Relaxed surfaces of B30As4Si4P (P-1)

Miller indices refer to the conventional cell with roughly a = 5.3 Å, b = 5.3 Å, c = 30.9 Å, alpha = 86.9°, beta = 86.9°, gamma = 70.8°. A slab's termination, or an adsorbate's site, needn't be the most stable one. Unless it was free, the lattice is the bulk crystal's, which may come from another functional.

A (001) slab (8 As, 60 B, 2 P and 8 Si atoms), relaxed in r2SCAN+rVV10 with the first 52 atoms held:
78
Lattice="5.2516 0 0 1.7362 4.9948 0 0 0 42.5642" pbc="T T F"
B 0.746 0.53 11.394
B 6.24 4.464 11.388
As 3.49 2.495 11.984
Si 1.537 1.552 12.972
Si 5.444 3.444 12.956
Si 5.02 4.045 15.144
Si 1.937 0.942 15.174
As 6.971 4.98 16.143
B 4.237 3.018 16.711
B 2.736 1.959 16.755
B 4.307 1.366 17.291
B 2.667 3.613 17.292
B 5.271 2.583 18.133
B 4.156 4.153 18.128
B 2.828 0.864 18.205
B 1.744 2.393 18.211
B 4.309 1.378 19.03
B 2.706 3.631 19.031
B 4.259 3.043 19.507
B 2.813 2.008 19.733
As 6.981 4.988 20.107
As 5.223 3.734 21.094
B 2.412 1.719 21.442
B 0.964 0.69 21.696
B 2.512 0.098 22.163
B 0.919 2.352 22.161
B 3.499 1.329 22.954
B 2.403 2.885 22.954
B 5.225 1.141 23.091
B 2.795 4.593 23.09
B 2.559 0.097 23.899
B 0.934 2.397 23.898
B 2.516 1.797 24.358
B 1.053 0.754 24.568
P 5.161 3.688 24.92
P 3.494 2.498 25.849
B 0.614 0.437 26.2
B 6.138 4.389 26.41
B 4.359 1.094 26.869
B 2.469 3.789 26.871
B 1.694 0.05 27.678
B 0.608 1.593 27.678
B 6.251 3.301 27.814
B 5.156 4.857 27.814
B 4.406 1.093 28.605
B 2.484 3.834 28.607
B 0.703 0.502 29.072
B 6.243 4.467 29.326
As 3.432 2.452 29.674
As 1.673 1.198 30.662
B 5.842 4.178 31.035
B 4.396 3.143 31.261
Si 5.352 3.783 6.673
Si 1.407 1.924 7.243
As 3.591 2.559 7.886
B 0.728 0.542 8.536
B 6.234 4.428 8.498
B 4.412 1.122 9.071
B 2.583 3.876 9.075
B 5.223 4.893 9.943
B 1.765 0.096 9.963
B 0.648 1.648 9.969
B 6.34 3.352 9.956
B 4.415 1.122 10.823
B 2.563 3.87 10.829
B 5.951 2.556 31.739
B 4.335 4.805 31.747
B 4.087 0.327 32.549
B 1.662 3.796 32.55
B 4.504 2.035 32.639
B 3.383 3.593 32.648
B 6.011 2.578 33.482
B 4.334 4.815 33.491
B 5.902 4.239 33.998
B 4.411 3.126 34.083
As 1.784 1.268 34.67
Si 4.849 0.628 35.295
Si 3.544 2.475 35.912
